Relaxed surfaces of ZnSiAs2 (I-42d)

Miller indices refer to the conventional cell with roughly a = 5.6 Å, c = 10.9 Å. A slab's termination, or an adsorbate's site, needn't be the most stable one. Unless it was free, the lattice is the bulk crystal's, which may come from another functional.

A (110) slab with O added as an adsorbate (As8OSi4Zn4), relaxed in r2SCAN with the first 8 atoms held:
17
Lattice="6.7506 0 0 -2.096 6.4169 0 0 0 19.987" pbc="T T F"
As 2.442 5.672 5.368
As -0.057 2.333 5.673
Zn 2.126 3.416 6.185
Si 6.444 0.064 6.256
Zn 1.511 6.355 7.6
Si -0.959 3.138 7.694
As -0.853 5.52 7.713
As 3.546 2.38 7.838
Zn 0.041 0.033 9.68
As 0.151 2.457 9.679
Si 2.459 3.087 9.843
As 2.474 5.465 9.793
O -0.635 6.173 11.043
Si 1 6.384 11.397
Zn 5.625 3.213 11.613
As 3.319 2.285 11.9
As -0.485 5.266 12.812

A (110) slab with S added as an adsorbate (As8SSi4Zn4), relaxed in r2SCAN with the first 8 atoms held:
17
Lattice="6.7506 0 0 -2.096 6.4169 0 0 0 19.987" pbc="T T F"
As 2.442 5.672 5.368
As -0.057 2.333 5.673
Zn 2.126 3.416 6.185
Si 6.444 0.064 6.256
Zn 1.511 6.355 7.6
Si -0.959 3.138 7.694
As -0.853 5.52 7.713
As 3.546 2.38 7.838
As 0.137 2.417 9.693
As 2.463 5.511 9.746
Si 2.408 3.13 9.819
Zn -1.955 6.381 9.753
Zn 5.357 3.445 11.287
Si 3.165 0.044 11.414
As 3.234 2.343 11.869
As -1.173 5.704 12.184
S 0.921 5.283 13.139

A (110) slab with S added as an adsorbate (As8SSi4Zn4), relaxed in r2SCAN with the first 8 atoms held:
17
Lattice="6.7506 0 0 -2.096 6.4169 0 0 0 19.987" pbc="T T F"
As 2.442 5.672 5.368
As -0.057 2.333 5.673
Zn 2.126 3.416 6.185
Si 6.444 0.064 6.256
Zn 1.511 6.355 7.6
Si -0.959 3.138 7.694
As -0.853 5.52 7.713
As 3.546 2.38 7.838
As 0.21 2.261 9.583
Si 2.384 3.237 9.704
As 2.502 5.606 9.721
Zn -1.825 6.17 10.003
Si 3.149 0.042 11.422
Zn -0.841 3.158 11.558
As 2.476 2.272 11.871
As -0.896 5.454 12.211
S 4.512 1.419 12.63
